Relaxed structures: amorphous Zr74Si16Sc10 oxide

A learned potential made each cell by melting and quenching, and DFT then relaxed it at 0 K.

A cell of the glass, with its volume free (O66Sc4Si5Zr25), relaxed in r2SCAN+rVV10:
100
Lattice="10.6604 0 0 0 10.6604 0 0 0 10.6604" pbc="T T T"
O 10.598 0.994 0.003
O 3.548 5.055 0.032
Zr 7.832 7.635 0.181
O 1.669 2.981 0.467
O 1.375 6.207 0.478
O 2.963 0.576 0.617
Si 6.838 10.58 0.58
O 5.759 6.948 0.924
Zr 0.403 7.946 1.044
Zr 8.335 3.472 1.223
O 7.983 9.741 1.447
O 5.552 0.126 1.523
O 3.783 8.728 1.452
O 4.142 3.174 1.586
Zr 1.223 1.038 1.69
O 6.533 4.277 1.693
O 9.204 7.012 1.701
Zr 2.561 4.384 1.929
Si 4.62 7.415 2.002
O 7.912 1.763 2.13
O 0.074 9.849 2.269
O 3.655 6.219 2.547
O 9.455 4.284 2.578
O 1.737 2.679 2.884
O 0.923 7.461 2.924
Zr 8.852 0.227 2.994
O 10.3 1.629 2.962
Zr 4.34 10.137 2.971
O 5.487 8.167 3.189
O 2.377 0.109 3.308
Zr 5.556 3.579 3.311
O 1.097 5.005 3.46
Zr 9.872 6.157 3.464
O 4.742 1.48 3.622
O 3.638 4.065 3.98
Zr 1.007 9.227 4.1
Zr 0.039 3.147 4.265
O 7.324 10.455 4.292
Sc 2.968 2.153 4.366
O 8.407 7.242 4.444
O 2.894 8.266 4.424
O 6.847 2.493 4.524
Zr 2.304 6.259 4.626
O 6.374 4.897 4.725
Zr 6.922 8.514 4.694
O 9.988 10.169 4.82
O 9.514 4.697 5.045
O 4.982 9.839 5.046
O 0.29 7.341 5.18
Zr 5.711 1.134 5.486
O 9.216 2.055 5.538
O 1.333 2.268 5.529
O 4.022 6.305 5.784
Zr 7.922 3.658 5.891
O 1.841 10.057 5.966
O 3.847 1.497 6.136
O 1.534 5.119 6.101
Zr 4.059 8.346 6.247
O 6.043 7.687 6.376
O 8.136 9.019 6.395
Sc 9.351 7.334 6.452
Zr 9.185 0.262 6.606
Zr 5.655 5.412 6.64
O 5.883 3.264 6.865
O 7.789 5.499 6.96
O 6.851 0.549 7.083
Sc 2.116 1.262 7.101
O 2.289 7.748 7.126
Si 1.479 9.104 7.23
O 10.538 9.019 7.432
Si 0.882 5.239 7.545
O 0.031 1.063 7.914
O 0.014 3.893 7.885
O 10.315 6.284 7.874
O 8.133 3.064 8.034
Zr 6.817 9.086 8.088
O 4.675 9.161 8.053
O 2.026 10.093 8.444
Zr 6.516 1.989 8.629
O 5.395 5.751 8.591
O 8.598 10.297 8.576
O 2.376 2.392 8.738
Sc 8.837 4.937 8.692
O 2.019 5.399 8.68
O 7.77 7.533 8.81
O 4.667 0.802 9.328
Zr 0.421 2.641 9.45
Zr 10.473 10.074 9.382
O 5.476 3.25 9.806
O 3.302 7.552 9.764
Si 2.554 6.159 9.987
Zr 3.529 9.574 9.951
O 6.461 9.316 10.201
O 9.597 3.714 10.299
O 9.635 8.471 10.321
O 7.282 1.213 10.358
Zr 3.688 2.28 10.351
Zr 5.651 5.164 10.429
O 7.724 5.502 10.382
O 1.418 9.264 10.624

A cell of the glass, with its volume free (O65Sc2Si6Zr25), relaxed in r2SCAN+rVV10:
98
Lattice="10.6867 0 0 0 10.6867 0 0 0 10.6867" pbc="T T T"
O 4.192 3.707 0.02
Zr 0.014 5.417 0.136
Zr 3.38 1.466 0.638
O 10.187 3.412 0.601
Zr 6.173 5.204 0.632
O 4.869 8.649 0.557
O 8.241 5.954 0.72
O 4.327 6.269 0.817
Zr 6.947 2.066 1.223
O 5.223 1.03 1.258
Zr 2.96 4.738 1.41
O 0.058 1.17 1.564
O 7.386 10.652 1.6
Zr 10.336 9.766 1.785
O 1.167 5.665 1.924
Si 4.85 7.689 1.908
Si 10.029 2.6 2.003
O 2.637 2.847 2.008
O 8.78 8.593 1.969
O 2.594 0.307 2.243
O 6.102 3.789 2.209
O 6.219 6.774 2.225
O 8.501 2.361 2.425
O 3.324 7.678 2.521
Zr 8.369 6.782 2.688
O 1.119 8.95 2.872
O 5.252 9.045 3.035
O 0.185 3.172 3.259
O 3.362 5.103 3.439
Zr 7.265 9.737 3.35
Sc 1.852 1.768 3.527
O 8.501 4.89 3.508
Zr 1.574 6.994 3.517
Zr 3.22 9.57 3.52
O 10.222 6.733 3.553
O 9.352 10.48 3.634
Zr 6.756 4.066 4.165
O 7.759 7.949 4.285
O 3.481 0.653 4.501
O 6.643 0.574 4.57
Zr 10.331 4.807 4.573
O 4.851 3.25 4.792
Si 3.485 4.252 4.82
O 2.595 8.208 5.04
O 0.697 0.738 5.105
O 2.373 3.066 5.059
O 1.363 5.798 5.142
Si 10.027 10.5 5.129
O 7.748 2.822 5.313
O 6.347 5.484 5.411
O 10.135 9.014 5.715
Si 7.521 1.292 5.753
Zr 4.455 1.502 5.933
O 10.272 3.295 5.938
O 8.946 0.621 6.094
O 3.749 5.263 6.056
O 9.318 5.706 6.115
Zr 8.569 7.739 6.236
O 6.985 9.107 6.539
Zr 2.58 6.924 6.715
O 4.468 10.169 6.654
Zr 0.916 2.07 6.868
O 6.435 1.367 6.987
O 4.828 7.523 7.009
Si 5.516 9.008 7.143
O 2.957 1.559 7.236
Zr 5.674 5.51 7.287
Zr 9.259 4.177 7.542
O 1.473 3.863 7.614
O 7.437 6.67 7.599
O 0.875 7.066 7.62
O 4.779 3.551 7.837
O 7.302 3.948 7.8
O 0.979 0.158 8.172
O 9.283 8.32 8.159
O 10.108 2.332 8.411
O 3.615 5.905 8.467
O 2.692 8.541 8.541
Zr 3.153 10.571 8.516
Zr 6.249 2.466 8.792
O 5.313 9.233 8.785
Zr 2.975 3.955 8.852
Zr 0.447 8.607 8.859
O 9.57 5.318 9.119
O 4.646 1.071 9.407
O 6.083 6.226 9.54
Zr 8.216 7.074 9.457
Sc 4.34 7.468 9.54
Zr 0.314 1.262 9.935
O 2.002 2.345 9.882
O 7.288 1.113 9.982
O 1.86 5.029 10.282
O 7.519 8.698 10.265
O 6.917 3.528 10.435
O 10.536 7.418 10.42
O 10.406 10.055 10.432
O 2.397 10.615 10.371
Zr 6.237 10.115 10.518

A cell of the glass, with its volume free (O66Sc4Si5Zr25), relaxed in r2SCAN+rVV10:
100
Lattice="10.8192 0 0 0 10.8192 0 0 0 10.8192" pbc="T T T"
O 1.721 10.047 0.139
O 7.142 0.612 0.153
O 6.393 5.843 0.165
O 9.243 3.487 0.256
O 2.656 6.064 0.319
O 10.055 8.988 0.302
Zr 8.51 5.42 0.541
O 3.662 3.559 0.583
Zr 5.874 9.715 0.671
O 9.903 0.881 0.765
Zr 0.175 2.748 0.932
O 7.651 8.961 1.08
Zr 5.593 4.245 1.267
O 4.579 8.249 1.357
Zr 7.95 2.189 1.452
Si 9.106 8.43 1.55
O 0.971 7.931 1.699
Zr 0.531 10.303 1.718
O 5.872 2.316 1.917
O 1.001 4.399 1.9
O 9.101 6.858 1.863
O 7.524 4.239 1.976
O 1.463 1.627 2.077
O 5.048 10.44 2.338
Zr 2.81 3.513 2.48
O 9.656 2.816 2.723
O 4.5 4.765 2.82
Zr 1.155 6.287 2.794
O 9.688 9.377 2.752
O 7.678 0.906 3.004
O 1.976 10.022 3.177
O 2.888 7.194 3.336
Zr 3.814 8.954 3.252
Zr 5.524 1.155 3.587
O 3.493 2.027 3.633
O 2.31 4.891 3.949
O 10.557 0.678 3.958
O 7.628 8.418 4.121
Si 10.155 2.274 4.168
Zr 8.398 10.254 4.24
Zr 1.944 0.892 4.402
O 0.094 6.252 4.519
O 0.79 2.933 4.617
Sc 4.046 5.944 4.597
O 3.836 10.59 4.677
O 4.909 8.098 4.882
O 5.831 2.639 4.968
O 6.441 10.736 4.961
O 5.968 5.58 5.105
O 8.436 5.583 5.166
O 8.974 2.495 5.306
Sc 7.275 3.959 5.319
Zr 6.944 7.28 5.54
Si 9.793 6.257 5.693
Zr 1.593 4.666 5.854
O 3.626 4.295 5.995
O 2.532 6.487 6.059
O 9.014 10.439 6.121
O 2.897 1.601 6.244
O 9.135 7.609 6.306
O 0.917 8.859 6.336
Zr 4.967 10.041 6.278
O 0.471 1.134 6.542
Zr 4.661 2.773 6.657
O 10.595 5.402 6.837
O 6.489 8.898 7.009
O 6.615 3.681 7.223
Zr 9.263 1.429 7.278
Si 1.69 1.788 7.359
Zr 10.072 9.151 7.377
O 5.229 0.854 7.46
Zr 2.105 7.767 7.502
O 3.398 9.435 7.498
O 1.625 3.422 7.574
O 6.799 6.685 7.826
O 9.744 3.051 8.193
O 7.719 0.975 8.536
Si 6.891 8.205 8.452
O 10.112 0.005 8.588
O 2.087 1.073 8.737
O 4.427 3.05 8.696
O 1.633 5.827 8.713
O 0.419 8.128 8.714
Zr 10.532 4.708 8.907
Zr 6.463 4.891 8.863
O 8.337 8.798 8.865
O 4.524 5.612 9.146
Zr 5.993 1.531 9.342
O 8.449 5.272 9.287
Zr 2.967 10.277 9.441
Zr 2.906 4.359 9.588
O 2.901 8.144 9.563
O 5.82 8.463 9.661
O 1.043 3.546 10.101
Sc 8.881 10.499 10.096
O 4.682 0.137 10.216
O 6.562 3.269 10.287
Zr 1.084 7.422 10.526
O 10.49 5.956 10.625
Sc 4.335 7.064 10.552

A cell of the glass, with its volume free (O66Sc4Si5Zr25), relaxed in r2SCAN+rVV10:
100
Lattice="10.7781 0 0 0 10.7781 0 0 0 10.7781" pbc="T T T"
O 0.571 1.254 0.077
O 8.67 0.932 0.167
O 6.305 5.748 0.419
Zr 4.951 3.244 0.489
O 10.409 9.648 0.48
O 4.802 9.916 0.644
O 1.879 5.117 0.694
Si 1.206 6.587 0.736
Zr 6.749 0.062 0.807
Si 10.101 0.428 0.78
Zr 4.227 6.464 0.815
Zr 3.211 0.464 0.858
Zr 1.017 3.249 0.893
O 2.486 7.539 1.015
Zr 9.339 7.999 0.959
O 9.775 3.267 1.129
O 2.91 2.558 1.387
O 5.117 1.399 1.618
O 7.086 3.537 1.596
O 10.736 6.435 1.774
O 7.814 9.42 1.78
O 4.477 4.609 1.903
O 2.117 10.473 2.199
O 10.172 0.776 2.373
Zr 6.837 5.372 2.449
O 8.158 6.94 2.373
O 7.419 1.155 2.466
O 5.218 7.076 2.507
Zr 8.75 2.601 2.822
O 0.994 3.459 2.995
O 10.062 8.505 2.965
Zr 2.97 3.815 3.353
O 8.682 4.653 3.408
Zr 0.618 10.105 3.546
Zr 9.819 6.282 3.663
Zr 5.852 1.321 3.784
Zr 8.169 9.031 3.879
O 3.123 5.729 4.052
O 5.849 5.15 4.17
O 4.248 2.582 4.329
Zr 4.829 6.896 4.502
O 9.491 2.196 4.575
O 1.6 8.724 4.608
O 7.127 10.62 4.562
O 1.571 0.868 4.764
O 6.906 2.685 4.772
O 8.59 7.228 4.943
O 9.754 10.006 4.877
O 4.695 0.053 4.997
O 6.293 8.281 4.995
O 2.124 3.691 5.302
O 0.159 5.866 5.344
Zr 0.503 2.466 5.404
Sc 5.55 3.939 5.9
Sc 2.177 5.61 5.906
Zr 3.287 1.008 6.105
O 3.266 7.476 6.079
Si 2.066 8.637 6.15
O 5.7 6.105 6.334
Sc 8.359 2.382 6.394
Zr 6.161 9.987 6.352
O 9.958 3.794 6.521
O 10.158 1.167 6.778
Zr 7.505 7.137 6.773
Sc 9.91 9.884 6.839
O 2.503 10.054 6.759
Si 10.41 5.315 6.874
O 8.08 9.056 6.944
O 7.194 0.832 7.074
O 4.356 2.578 7.071
O 0.749 8.322 7.121
O 3.659 5.018 7.204
O 1.78 2.083 7.338
O 6.815 3.393 7.332
O 9.179 6.201 7.389
O 4.68 0.117 7.626
O 1.07 5.25 7.626
O 5.594 8.425 7.658
Zr 4.601 6.604 8.154
Zr 5.857 1.747 8.325
Zr 2.947 3.594 8.508
O 6.666 6.181 8.585
O 3.026 7.95 8.637
Zr 0.245 1.602 8.656
O 0.056 10.336 8.665
O 9.28 2.55 8.8
Zr 1.312 8.815 9.181
Zr 4.615 9.479 9.358
O 6.286 0.005 9.582
O 1.279 3.259 9.598
O 4.009 2.175 9.707
O 4.092 4.896 9.843
O 2.694 10.238 9.885
Si 7.359 6.273 10.042
O 6.513 2.671 10.055
O 4.952 7.574 10.085
O 8.58 5.208 10.182
O 0.383 7.306 10.278
O 7.977 7.744 10.299
Zr 8.404 3.257 10.392

A cell of the glass, with its volume free (O65Sc2Si6Zr25), relaxed in r2SCAN+rVV10:
98
Lattice="10.6731 0 0 0 10.6731 0 0 0 10.6731" pbc="T T T"
O 5.778 4.807 0.215
Si 0.972 7.685 0.243
Zr 2.553 3.785 0.308
O 4.047 2.367 0.435
O 6.787 2.29 0.519
O 2.566 7.652 0.555
Zr 9.951 4.85 0.672
O 0.343 9.154 0.685
Zr 8.922 9.727 0.65
O 7.143 8.474 0.774
Zr 7.016 6.333 1.027
O 2.747 10.448 0.974
O 0.245 6.606 1.175
Zr 4.095 8.765 1.262
O 10.662 1.191 1.443
Zr 5.476 3.25 1.65
O 3.682 4.6 1.831
O 1.24 3.913 1.913
O 9.397 3.548 2.246
O 7.937 0.243 2.266
O 8.666 6.012 2.333
O 5.413 7.454 2.291
Zr 1.064 10.294 2.293
O 9.04 8.735 2.445
O 5.125 10.14 2.51
O 6.351 4.993 2.675
Sc 6.924 9.177 2.854
O 2.757 9.187 3.115
Zr 0.271 2.545 3.249
O 1.992 1.16 3.312
O 4.582 2.246 3.279
Zr 2.446 5.093 3.394
O 6.991 2.689 3.604
Zr 8.204 4.442 3.632
Zr 3.846 0.405 3.7
O 10.244 0.594 3.808
Zr 9.595 7.443 3.845
O 0.545 8.968 3.83
O 0.992 6.639 3.931
O 3.318 6.983 3.911
Zr 8.183 1.044 4.139
Zr 5.374 6.474 4.143
Si 1.995 8.018 4.148
O 7.323 7.508 4.186
O 1.29 3.853 4.511
O 4.136 4.776 4.545
O 9.463 2.995 4.682
O 7.071 10.147 4.68
Zr 5.373 3.18 4.945
O 9.294 5.62 4.934
O 6.68 4.82 5.343
O 4.137 10.376 5.529
O 9.478 8.468 5.667
O 2.038 8.643 5.688
Zr 0.224 10.258 5.655
O 3.631 2.346 5.825
O 5.259 7.624 5.777
Zr 10.541 4.422 6.031
Sc 7.123 8.601 6.011
O 9.171 0.679 6.064
O 6.22 1.858 6.189
O 1.21 1.375 6.301
Si 2.318 2.425 6.852
Zr 3.744 8.616 6.92
Zr 4.762 0.867 7.133
O 0.195 6.197 7.124
O 1.675 3.918 7.174
Zr 7.497 5.059 7.215
O 9.11 3.968 7.285
O 7.859 6.984 7.423
O 5.635 9.458 7.546
O 10.651 9.773 7.604
O 8.02 9.485 7.684
O 3.241 6.949 7.793
Zr 9.762 7.971 7.88
Zr 8.938 0.527 8.034
O 3.187 1.962 8.157
O 5.822 4.716 8.211
O 3.268 10.138 8.205
Zr 1.775 5.792 8.401
O 7.753 2.058 8.601
O 5.364 1.228 9.126
O 0.723 7.456 9.301
Zr 6.635 8.816 9.305
Si 5.145 5.404 9.504
O 3.561 5.016 9.552
O 5.701 6.952 9.717
O 8.852 8.436 9.69
O 10.03 0.486 9.802
Si 6.821 1.519 9.798
Zr 3.443 0.643 9.929
O 1.057 4.862 10.041
O 7.457 10.67 10.008
O 1.641 1.937 10.251
O 9.905 3.069 10.341
O 4.864 9.594 10.305
O 8.361 5.608 10.412
Si 0.05 1.738 10.562

A cell of the glass, with its volume free (O66Sc4Si5Zr25), relaxed in r2SCAN+rVV10:
100
Lattice="10.7469 0 0 0 10.7469 0 0 0 10.7469" pbc="T T T"
O 4.909 1.657 0.007
O 9.04 7.805 0.174
O 0.828 6.565 0.267
O 1.064 1.28 0.374
O 7.609 3.469 0.403
Zr 7.461 5.676 0.509
O 6.773 0.027 0.57
O 4.168 7.509 0.726
O 3.072 4.605 0.765
Zr 2.245 8.162 0.793
Si 10.225 7.124 1.049
O 2.875 10.128 1.071
Zr 8.236 1.501 1.271
Sc 7.5 8.877 1.396
Si 1.965 0.687 1.549
O 9.158 10.453 1.645
Zr 4.917 0.235 1.674
O 0.79 4.134 1.655
O 9.447 5.826 1.658
O 6.811 6.845 2.043
O 0.24 8.259 1.967
O 3.155 1.679 2.07
O 5.61 9.174 2.13
O 9.589 2.293 2.385
O 2.673 7.108 2.574
Zr 4.933 7.208 2.633
Zr 2.399 5.083 2.655
O 6.571 1.348 2.794
O 1.211 0.277 2.961
Zr 9.902 4.14 2.958
O 4.507 5.218 3.065
O 8.372 8.725 3.305
Zr 10.143 9.705 3.265
O 7.964 4.494 3.386
O 4.145 10.668 3.583
O 0.657 5.516 3.927
O 2.629 3.479 3.959
Zr 2.774 1.447 4.191
Si 6.396 1.435 4.399
O 4.883 7.973 4.575
O 4.884 2.049 4.74
Sc 4.369 4.137 4.731
O 10.6 8.008 4.687
O 9.78 3.396 4.926
Sc 8.42 7.752 5.037
O 6.537 0.016 5.238
Si 0.243 6.507 5.152
O 9.818 10.466 5.198
O 7.263 2.406 5.35
Zr 7.828 4.519 5.348
O 6.943 6.456 5.257
O 1.073 1.73 5.372
Zr 4.676 9.792 5.359
O 3.521 5.708 5.631
O 9.482 5.965 5.695
O 2.871 10.735 5.769
Si 10.68 2.689 6.056
O 5.874 4.441 6.111
Zr 5.188 6.708 6.357
O 1.088 6.406 6.532
Zr 0.804 10.681 6.51
O 3.639 3.213 6.639
O 7.976 8.758 6.639
O 0.66 3.856 6.913
Zr 8.415 10.727 6.901
Zr 5.547 2.537 7.007
O 4.477 8.631 7.026
O 9.985 1.586 7.05
O 1.745 8.974 7.154
O 8.529 4.006 7.298
Zr 2.59 4.827 7.286
O 4.78 0.682 7.672
O 7.306 1.503 7.921
Zr 10.049 5.241 7.893
O 10.092 9.991 7.917
O 6.363 7.024 8.024
O 4.053 5.959 8.144
O 9.82 7.241 8.186
Sc 3.356 9.963 8.185
O 1.614 0.575 8.337
Zr 0.98 7.842 8.536
O 5.905 3.325 8.812
O 1.228 5.683 8.795
Zr 7.976 7.915 8.765
O 7.615 9.915 8.804
Zr 8.203 3.165 9.171
O 2.784 3.609 9.203
Zr 6.069 0.365 9.362
O 8.347 5.488 9.412
O 10.263 3.769 9.454
O 2.813 8.029 9.467
Zr 0.07 0.318 9.613
Zr 4.858 7.29 9.566
O 4.827 9.583 9.575
O 9.011 1.423 10.065
O 0.694 9.232 10.133
Zr 4.482 3.636 10.309
Zr 1.26 4.361 10.412
O 6.722 7.738 10.41
O 5.543 5.371 10.566
